Relaxed surfaces of GePbO4 (I41/a)

Miller indices refer to the conventional cell with roughly a = 5.0 Å, c = 11.0 Å. A slab's termination, or an adsorbate's site, needn't be the most stable one. Unless it was free, the lattice is the bulk crystal's, which may come from another functional.

A (001) slab (4 Ge, 16 O and 4 Pb atoms), relaxed in r2SCAN:
24
Lattice="4.9141 0 0 0 4.9141 0 0 0 24.6368" pbc="T T F"
O 3.716 2.684 7.112
O 1.198 4.687 7.112
Ge 0 3.686 7.975
Pb 2.457 1.229 8.142
O 0.912 2.486 8.941
O 4.002 4.885 8.941
O 1.588 0.071 10.031
O 3.326 2.386 10.031
Pb 0 1.229 10.929
Ge 2.457 3.686 10.88
O 1.187 2.834 11.788
O 3.727 4.537 11.788
O 1.187 0.377 12.849
O 3.727 2.08 12.849
Pb 0 3.686 13.708
Ge 2.457 1.229 13.756
O 1.588 2.528 14.606
O 3.326 4.843 14.606
O 0.912 0.029 15.696
O 4.002 2.428 15.696
Pb 2.457 3.686 16.495
Ge 0 1.229 16.661
O 3.716 0.227 17.524
O 1.198 2.23 17.524

A (100) slab (10 Ge, 40 O and 10 Pb atoms), relaxed in r2SCAN with the first 20 atoms held:
60
Lattice="4.9141 0 0 0 11.23 0 0 0 26.6274" pbc="T T F"
O 2.418 2.301 11.72
O 4.875 8.929 11.72
O 2.822 5.108 12.046
O 0.365 6.122 12.046
O 4.549 0.507 12.124
O 2.092 10.723 12.124
O 0.039 3.314 12.45
O 2.496 7.916 12.45
Pb 1.229 1.404 13.314
Ge 3.686 4.211 13.314
Ge 1.229 7.019 13.314
Pb 3.686 9.826 13.314
O 2.418 3.314 14.177
O 4.875 7.916 14.177
O 2.822 0.507 14.503
O 0.365 10.723 14.503
O 4.549 5.108 14.581
O 2.092 6.122 14.581
O 0.039 2.301 14.907
O 2.496 8.929 14.907
O 2.554 0.688 7.33
O 0.096 10.542 7.33
O 4.514 2.984 7.372
O 2.057 8.246 7.372
Pb 0.671 1.25 7.994
Pb 3.129 9.98 7.994
Ge 3.725 3.469 8.862
Ge 1.268 7.761 8.862
O 1.985 3.493 9.003
O 4.442 7.737 9.003
O 4.446 4.825 9.735
O 1.989 6.405 9.735
O 4.257 2.033 9.792
O 1.8 9.197 9.792
O 1.637 0.519 9.931
O 4.094 10.711 9.931
Ge 3.23 0.898 10.825
Ge 0.773 10.332 10.825
Pb 1.235 4.222 10.9
Pb 3.692 7.008 10.9
Pb 1.222 4.222 15.727
Pb 3.679 7.008 15.727
Ge 4.141 0.898 15.803
Ge 1.684 10.332 15.803
O 0.82 0.519 16.696
O 3.277 10.711 16.696
O 3.114 2.033 16.835
O 0.657 9.197 16.835
O 2.925 4.825 16.893
O 0.468 6.405 16.893
O 0.472 3.493 17.624
O 2.929 7.737 17.624
Ge 3.646 3.469 17.765
Ge 1.189 7.761 17.765
Pb 1.786 1.25 18.633
Pb 4.243 9.98 18.633
O 4.818 0.688 19.297
O 2.857 2.984 19.256
O 0.4 8.246 19.256
O 2.361 10.542 19.297
